Relaxed surfaces of NaPb2Hf4N2Ga (P63/mmc)

Miller indices refer to the conventional cell with roughly a = 3.3 Å, c = 39.8 Å. A slab's termination, or an adsorbate's site, needn't be the most stable one. Unless it was free, the lattice is the bulk crystal's, which may come from another functional.

A (0001) slab (4 Ga, 16 Hf, 8 N, 4 Na and 8 Pb atoms), relaxed in r2SCAN:
40
Lattice="3.2871 0 0 0 5.6934 0 0 0 54.0697" pbc="T T F"
Na 0 0.132 7.507
Pb 1.644 0.961 10.139
Pb 0 3.782 10.061
Hf 0 1.906 12.642
Hf 1.644 4.743 12.643
N 0 0.005 13.866
N 1.644 2.848 13.87
Hf 1.644 0.951 15.106
Hf 0 3.801 15.105
Ga 0 1.903 17.257
Ga 1.644 4.744 17.257
Hf 1.644 0.953 19.41
Hf 0 3.799 19.412
N 0 0.004 20.644
N 1.644 2.851 20.645
Hf 0 1.904 21.882
Hf 1.644 4.751 21.883
Pb 1.644 0.946 24.38
Pb 0 3.792 24.379
Na 1.644 2.848 27.035
Na 0 5.692 27.035
Pb 0 1.901 29.69
Pb 1.644 4.748 29.69
Hf 1.644 0.943 32.187
Hf 0 3.789 32.187
N 1.644 2.842 33.426
N 0 5.689 33.425
Hf 0 1.894 34.66
Hf 1.644 4.741 34.658
Ga 1.644 0.944 36.812
Ga 0 3.796 36.812
Hf 0 1.895 38.964
Hf 1.644 4.739 38.964
N 1.644 2.841 40.204
N 0 5.692 40.2
Hf 1.644 0.94 41.427
Hf 0 3.797 41.426
Pb 0 1.886 43.931
Pb 1.644 4.758 44.009
Na 1.644 2.715 46.562

A (0001) slab (2 Ga, 8 Hf, 4 N, 2 Na and 4 Pb atoms), relaxed in r2SCAN with the first 15 atoms held:
20
Lattice="3.2871 0 0 -1.6435 2.8467 0 0 0 51.424" pbc="T T F"
Hf 0 1.898 12.463
Ga 1.644 0.949 14.622
Hf 0 1.898 16.781
N 0 0 18.019
Hf 1.644 0.949 19.248
Pb 0 1.898 21.743
Na 0 0 24.389
Pb 1.644 0.949 27.035
Hf 0 1.898 29.531
N 0 0 30.759
Hf 1.644 0.949 31.998
Ga 0 1.898 34.157
Hf 1.644 0.949 36.315
N 0 0 37.554
Hf 0 1.898 38.783
Pb 0 1.898 7.372
Hf 1.644 0.949 10.012
N 0 0 11.221
Pb 1.644 0.949 41.31
Na 0 0 44.089

A (0001) slab (8 Ga, 32 Hf, 16 N, 8 Na and 16 Pb atoms), relaxed in r2SCAN:
80
Lattice="5.6934 0 0 0 6.5741 0 0 0 54.0697" pbc="T T F"
Na 5.489 0.016 7.463
Na 2.085 3.302 7.486
Pb 3.765 0.014 10.07
Pb 0.949 1.658 10.079
Pb 3.832 3.301 10.076
Pb 0.948 4.945 10.079
Hf 1.892 0.014 12.609
Hf 4.738 1.657 12.619
Hf 1.895 3.301 12.617
Hf 4.738 4.945 12.619
N 5.69 0.014 13.841
N 2.841 1.657 13.84
N 5.691 3.301 13.836
N 2.841 4.946 13.84
Hf 3.791 0.014 15.076
Hf 0.945 1.658 15.079
Hf 3.793 3.301 15.077
Hf 0.945 4.944 15.079
Ga 1.894 0.013 17.231
Ga 4.731 1.656 17.231
Ga 1.897 3.3 17.231
Ga 4.731 4.944 17.231
Hf 3.789 0.012 19.388
Hf 0.942 1.656 19.385
Hf 3.79 3.299 19.388
Hf 0.943 4.943 19.385
N 5.686 0.012 20.62
N 2.839 1.656 20.621
N 5.686 3.299 20.62
N 2.839 4.943 20.621
Hf 1.889 0.012 21.857
Hf 4.737 1.656 21.858
Hf 1.889 3.299 21.857
Hf 4.737 4.943 21.858
Pb 3.795 0.012 24.357
Pb 0.949 1.656 24.357
Pb 3.795 3.299 24.357
Pb 0.949 4.943 24.357
Na 5.691 0.012 27.009
Na 2.845 1.655 27.01
Na 5.691 3.299 27.01
Na 2.845 4.943 27.01
Pb 1.894 0.012 29.662
Pb 4.741 1.655 29.662
Pb 1.894 3.299 29.661
Pb 4.741 4.943 29.661
Hf 3.799 0.011 32.16
Hf 0.953 1.655 32.161
Hf 3.799 3.299 32.16
Hf 0.953 4.942 32.161
N 0.004 0.012 33.397
N 2.85 1.655 33.398
N 0.004 3.299 33.397
N 2.85 4.942 33.398
Hf 1.899 0.012 34.633
Hf 4.746 1.655 34.631
Hf 1.9 3.299 34.633
Hf 4.746 4.942 34.631
Ga 3.803 0.013 36.787
Ga 0.951 1.656 36.787
Ga 3.803 3.299 36.787
Ga 0.949 4.943 36.787
Hf 1.899 0.013 38.941
Hf 4.746 1.657 38.942
Hf 1.899 3.3 38.941
Hf 4.745 4.943 38.941
N 0.003 0.014 40.18
N 2.848 1.656 40.178
N 0.003 3.299 40.18
N 2.847 4.943 40.183
Hf 3.799 0.013 41.4
Hf 0.952 1.656 41.41
Hf 3.799 3.299 41.4
Hf 0.949 4.943 41.403
Pb 1.897 0.012 43.941
Pb 4.772 1.656 43.948
Pb 1.896 3.301 43.941
Pb 4.705 4.943 43.943
Na 0.756 4.947 46.534
Na 3.047 1.659 46.557
